Relaxed surfaces of Cu4TeSe5 (Pmmn)

Miller indices refer to the conventional cell with roughly a = 7.8 Å, b = 8.3 Å, c = 6.6 Å. A slab's termination, or an adsorbate's site, needn't be the most stable one. Unless it was free, the lattice is the bulk crystal's, which may come from another functional.

A (100) slab (16 Cu, 20 Se and 4 Te atoms), relaxed in r2SCAN with the first 14 atoms held:
40
Lattice="6.5677 0 0 0 8.2803 0 0 0 29.6427" pbc="T T F"
Cu 0.039 0.066 12.894
Se 1.454 2.07 12.894
Cu 0.039 4.074 12.894
Te 5.066 6.21 12.894
Cu 2.948 2.07 14.686
Se 5.075 0.879 14.805
Se 5.075 3.261 14.805
Se 1.493 5.019 14.838
Se 1.493 7.402 14.838
Cu 3.62 6.21 14.957
Te 1.502 2.07 16.748
Cu 6.528 4.207 16.748
Se 5.113 6.21 16.748
Cu 6.528 8.214 16.748
Se 1.137 4.975 7.317
Se 1.137 7.446 7.317
Cu 2.824 6.21 8.383
Te 1.27 2.07 8.776
Se 5 6.21 9.008
Cu 6.422 4.232 9.19
Cu 6.422 8.188 9.19
Se 4.956 0.877 10.886
Cu 2.725 2.07 10.857
Se 4.956 3.264 10.886
Cu 3.583 6.21 10.878
Se 1.456 5.01 11.076
Se 1.456 7.41 11.076
Se 5.111 0.87 18.567
Se 5.111 3.27 18.567
Cu 2.985 2.07 18.765
Se 1.612 5.017 18.757
Cu 3.843 6.21 18.786
Se 1.612 7.404 18.757
Cu 0.146 0.092 20.452
Cu 0.146 4.048 20.452
Se 1.568 2.07 20.635
Te 5.298 6.21 20.867
Cu 3.744 2.07 21.26
Se 5.43 0.835 22.326
Se 5.43 3.305 22.326

A (100) slab (16 Cu, 20 Se and 4 Te atoms), relaxed in r2SCAN:
40
Lattice="6.5677 0 0 0 8.2803 0 0 0 29.9463" pbc="T T F"
Se 5.466 0.85 7.505
Se 5.466 3.291 7.505
Se 5.525 6.21 8.907
Te 1.739 2.07 9.08
Cu 4.272 2.07 9.152
Cu 0.223 4.183 9.278
Cu 0.223 8.237 9.278
Cu 3.934 6.21 10.614
Se 1.768 5.005 10.92
Se 1.768 7.416 10.92
Se 5.166 0.862 11.314
Cu 2.958 2.07 11.312
Se 5.166 3.278 11.314
Te 5.172 6.21 12.887
Cu 0.165 0.037 13.08
Se 1.519 2.07 13.136
Cu 0.165 4.103 13.08
Se 1.531 5.017 14.926
Cu 3.67 6.21 14.906
Se 1.531 7.404 14.926
Se 5.037 0.877 15.02
Cu 2.897 2.07 15.041
Se 5.037 3.263 15.02
Se 5.048 6.21 16.81
Cu 6.402 4.178 16.866
Cu 6.402 8.243 16.866
Te 1.395 2.07 17.059
Se 1.402 5.003 18.632
Cu 3.61 6.21 18.634
Se 1.402 7.418 18.632
Se 4.8 0.865 19.027
Se 4.8 3.276 19.027
Cu 2.634 2.07 19.332
Cu 6.344 0.043 20.668
Cu 6.344 4.097 20.668
Cu 2.296 6.21 20.794
Te 4.829 6.21 20.867
Se 1.042 2.07 21.039
Se 1.102 4.99 22.442
Se 1.102 7.431 22.442

A (001) slab (32 Cu, 40 Se and 8 Te atoms), relaxed in r2SCAN with the first 32 atoms held:
80
Lattice="8.2803 0 0 0 15.4154 0 0 0 27.3955" pbc="T T F"
Se 5.019 3.87 12.244
Se 7.402 3.87 12.244
Te 2.07 5.781 12.236
Se 5.019 7.691 12.244
Se 7.402 7.691 12.244
Se 5.019 11.578 12.244
Se 7.402 11.578 12.244
Te 2.07 13.488 12.236
Se 5.019 15.399 12.244
Se 7.402 15.399 12.244
Se 2.07 1.927 12.283
Se 2.07 9.635 12.283
Cu 0.066 1.927 13.698
Cu 4.074 1.927 13.698
Cu 0.066 9.635 13.698
Cu 4.074 9.635 13.698
Cu 4.207 5.781 13.776
Cu 8.214 5.781 13.776
Cu 4.207 13.488 13.776
Cu 8.214 13.488 13.776
Se 0.879 0.016 15.23
Se 3.261 0.016 15.23
Te 6.21 1.927 15.239
Se 0.879 3.837 15.23
Se 3.261 3.837 15.23
Se 6.21 5.781 15.191
Se 0.879 7.724 15.23
Se 3.261 7.724 15.23
Te 6.21 9.635 15.239
Se 0.879 11.545 15.23
Se 3.261 11.545 15.23
Se 6.21 13.488 15.191
Se 7.979 0.174 7.559
Se 7.971 7.882 7.57
Se 7.538 3.962 8.101
Se 7.538 11.678 8.101
Se 1.935 0.126 8.437
Se 1.929 7.835 8.438
Se 1.587 3.774 8.47
Cu 6.792 6.171 8.491
Se 1.586 11.482 8.47
Cu 6.791 13.89 8.488
Cu 6.714 1.785 8.613
Cu 6.714 9.504 8.618
Se 4.62 5.649 8.968
Se 4.621 13.354 8.962
Te 4.363 2.232 9.16
Te 4.361 9.938 9.164
Cu 2.232 5.778 9.533
Cu 2.234 13.485 9.534
Cu 5.236 0.008 9.85
Cu 5.251 7.718 9.849
Cu 6.12 4.028 10.083
Cu 6.119 11.74 10.084
Cu 1.909 0.164 10.788
Cu 1.925 3.688 10.8
Cu 1.904 7.871 10.789
Cu 1.921 11.396 10.8
Cu 6.102 3.991 16.663
Cu 6.379 7.564 16.665
Cu 6.102 11.698 16.663
Cu 6.381 15.271 16.665
Cu 2.053 0.613 17.268
Cu 2.119 3.227 17.286
Cu 2.052 8.321 17.268
Cu 2.118 10.934 17.285
Cu 5.821 1.937 18.011
Cu 5.818 9.645 18.011
Se 0.502 4.629 18.47
Se 0.502 12.33 18.478
Se 3.486 1.905 18.623
Se 3.484 9.613 18.624
Se 6.462 4.016 18.959
Se 6.597 7.655 18.986
Se 6.458 11.725 18.959
Se 6.598 15.362 18.986
Se 0.644 0.53 19.246
Se 0.642 8.24 19.246
Te 1.484 6.041 20.318
Te 1.483 13.747 20.321

A (011) slab (24 Cu, 30 Se and 6 Te atoms), relaxed in r2SCAN with the first 24 atoms held:
60
Lattice="7.7077 0 0 0 10.5688 0 0 0 29.0046" pbc="T T F"
Cu 0.135 3.034 11.583
Cu 3.718 3.034 11.583
Se 3.87 6.248 12.276
Se 7.691 6.248 12.276
Se 0.016 0.778 12.51
Se 3.837 0.778 12.51
Cu 5.781 9.704 13.061
Cu 1.927 9.759 13.205
Se 3.87 8.115 13.756
Se 7.691 8.115 13.756
Se 0.016 2.645 13.99
Se 3.837 2.645 13.99
Cu 3.989 5.86 14.683
Cu 7.572 5.86 14.683
Se 1.927 10.449 15.559
Te 5.781 10.42 15.596
Cu 1.927 2.33 15.695
Cu 5.781 2.483 15.716
Te 1.927 4.961 15.816
Se 5.781 4.932 15.853
Cu 0.135 9.521 16.729
Cu 3.718 9.521 16.729
Se 3.87 2.167 17.421
Se 7.691 2.167 17.421
Se 0.353 10.438 7.183
Se 3.5 10.438 7.183
Se 0.025 4.924 7.318
Se 3.829 4.924 7.318
Cu 5.781 3.469 7.934
Cu 1.927 3.494 8.052
Se 0.054 1.914 8.238
Se 3.8 1.914 8.238
Se 3.862 6.723 8.813
Se 7.7 6.723 8.813
Cu 4.027 9.473 9.202
Cu 7.534 9.473 9.202
Te 5.781 3.913 10.511
Se 1.927 4.022 10.49
Cu 1.927 6.447 10.532
Cu 5.781 6.515 10.555
Te 1.927 9.06 10.629
Se 5.781 8.955 10.661
Se 0.069 7.209 17.501
Se 3.785 7.209 17.501
Cu 5.781 5.803 18.166
Cu 1.927 5.593 18.277
Se 3.881 4.026 18.899
Se 7.68 4.026 18.899
Se 0.102 9.838 19.163
Se 3.752 9.838 19.163
Cu 3.916 1.645 19.785
Cu 7.646 1.645 19.785
Cu 0.563 7.221 19.79
Cu 3.291 7.221 19.79
Cu 5.781 9.434 20.335
Te 5.781 6.897 20.68
Cu 1.927 9.287 20.677
Se 5.781 1.094 21.15
Te 1.927 1.174 21.316
Se 1.927 7.119 21.642

A (111) slab (24 Cu, 30 Se and 6 Te atoms), relaxed in r2SCAN with the first 20 atoms held:
60
Lattice="10.1264 0 0 4.2597 9.6724 0 0 0 26.0436" pbc="T T F"
Se 12.104 7.996 11.41
Se 9.756 3.054 11.586
Cu 4.058 1.528 11.808
Se 6.39 1.515 11.83
Cu 7.308 3.787 11.943
Cu 4.426 8.654 11.892
Te 8.307 6.222 12.043
Cu 10.815 6.1 12.246
Se 4.886 4.676 12.3
Se 6.847 9.383 12.512
Se 4.886 6.715 13.531
Se 2.588 1.751 13.744
Cu 6.785 0.327 13.798
Te 9.293 0.204 14
Cu 10.292 2.64 14.1
Cu 3.416 4.899 14.235
Se 11.21 4.912 14.214
Cu 7.308 7.445 14.152
Se 7.844 3.373 14.458
Se 9.756 8.102 14.634
Te 3.428 7.76 6.772
Se 2.268 0.954 7.358
Se 10.335 4.072 7.39
Se 3.848 5.336 7.376
Se 9.631 7.084 7.44
Cu 11.717 6.026 7.724
Cu 5.251 8.895 8.112
Se 6.721 2.046 8.25
Cu 4.435 1.332 8.252
Cu 8.622 5.289 8.513
Cu 11.034 2.336 8.773
Se 9.475 8.852 9.05
Se 6.828 4.136 9.406
Te 3.231 2.874 9.842
Cu 4.448 5.243 9.833
Cu 7.286 0.317 9.95
Se 5.419 7.488 9.964
Cu 7.747 7.513 9.985
Se 12.125 5.94 10.244
Se 9.723 1.045 10.341
Se 7.877 5.382 15.703
Se 5.475 0.487 15.8
Cu 10.314 6.11 16.094
Cu 3.987 8.586 16.059
Se 6.314 8.611 16.08
Cu 3.025 1.183 16.21
Te 4.243 3.553 16.201
Se 10.772 2.29 16.638
Se 12.385 7.247 16.994
Cu 6.566 4.09 17.27
Cu 8.978 1.137 17.53
Se 10.879 4.38 17.794
Cu 3.039 5.094 17.792
Cu 6.482 7.204 17.932
Cu 5.883 0.401 18.319
Se 12.229 9.014 18.604
Se 3.626 1.09 18.667
Se 7.265 2.354 18.654
Se 5.206 5.472 18.686
Te 8.305 8.339 19.272
